Relaxed crystal structures

BaLa4Ti4O15 (P3c1), relaxed in HSE06:
{"group": "P3c1", "cell": {"a": 5.56, "c": 22.574}, "sites": [["Ba", "2a", 0, 0, 0.0005], ["La", "2a", 0, 0, 0.183], ["La", "2b", "1/3", "2/3", 0.0705], ["La", "2b", "1/3", "2/3", 0.3977], ["La", "2c", "2/3", "1/3", 0.2909], ["Ti", "2a", 0, 0, 0.3415], ["Ti", "2b", "1/3", "2/3", 0.2385], ["Ti", "2c", "2/3", "1/3", 0.1345], ["Ti", "2c", "2/3", "1/3", 0.4475], ["O", "6d", 0.0046, 0.4773, 0.4832], ["O", "6d", 0.109, 0.3341, 0.2903], ["O", "6d", 0.3362, 0.0875, 0.0998], ["O", "6d", 0.3354, 0.1164, 0.8847], ["O", "6d", 0.4392, 0.0026, 0.6962]]}

BaLa4Ti4O15 (P3c1), relaxed in HSEsol:
{"group": "P3c1", "cell": {"a": 5.516, "c": 22.317}, "sites": [["Ba", "2a", 0, 0, 0.0006], ["La", "2a", 0, 0, 0.1829], ["La", "2b", "1/3", "2/3", 0.0711], ["La", "2b", "1/3", "2/3", 0.3979], ["La", "2c", "2/3", "1/3", 0.2909], ["Ti", "2a", 0, 0, 0.3417], ["Ti", "2b", "1/3", "2/3", 0.2383], ["Ti", "2c", "2/3", "1/3", 0.1341], ["Ti", "2c", "2/3", "1/3", 0.4479], ["O", "6d", 0.006, 0.4799, 0.4838], ["O", "6d", 0.1114, 0.334, 0.2903], ["O", "6d", 0.3337, 0.0901, 0.0993], ["O", "6d", 0.3367, 0.1195, 0.885], ["O", "6d", 0.4423, 0.0034, 0.6958]]}

Al2TiO5 (Cmcm), relaxed in HSE06:
{"group": "Cmcm", "cell": {"a": 3.586, "b": 9.335, "c": 9.656}, "sites": [["Al", "8f", 0, 0.1405, 0.0554], ["Ti", "4c", 0, 0.8167, 0.25], ["O", "4c", 0, 0.2379, 0.25], ["O", "8f", 0, 0.0445, 0.6171], ["O", "8f", 0, 0.3117, 0.5674]]}

LiTiO(AsO4) (Pnma), relaxed in HSE06:
{"group": "Pnma", "cell": {"a": 7.54, "b": 6.574, "c": 7.463}, "sites": [["Li", "4a", 0, 0, 0], ["Ti", "4c", 0.166, 0.25, 0.2762], ["As", "4c", 0.3736, 0.25, 0.8713], ["O", "4c", 0.0605, 0.25, 0.5079], ["O", "4c", 0.1907, 0.25, 1.0014], ["O", "4c", 0.3823, 0.25, 0.3366], ["O", "8d", 0.1258, 0.5457, 0.2376]]}

In2TiO5 (Pnma), relaxed in HSE06:
{"group": "Pnma", "cell": {"a": 7.267, "b": 3.489, "c": 14.925}, "sites": [["In", "4c", 0.1007, 0.25, 0.0833], ["In", "4c", 0.173, 0.25, 0.7397], ["Ti", "4c", 0.1085, 0.25, 0.4221], ["O", "4c", 0.2394, 0.25, 0.3197], ["O", "4c", 0.3464, 0.25, 0.4952], ["O", "4c", 0.3714, 0.25, 0.149], ["O", "4c", 0.4272, 0.25, 0.9542], ["O", "4c", 0.4392, 0.25, 0.6754]]}
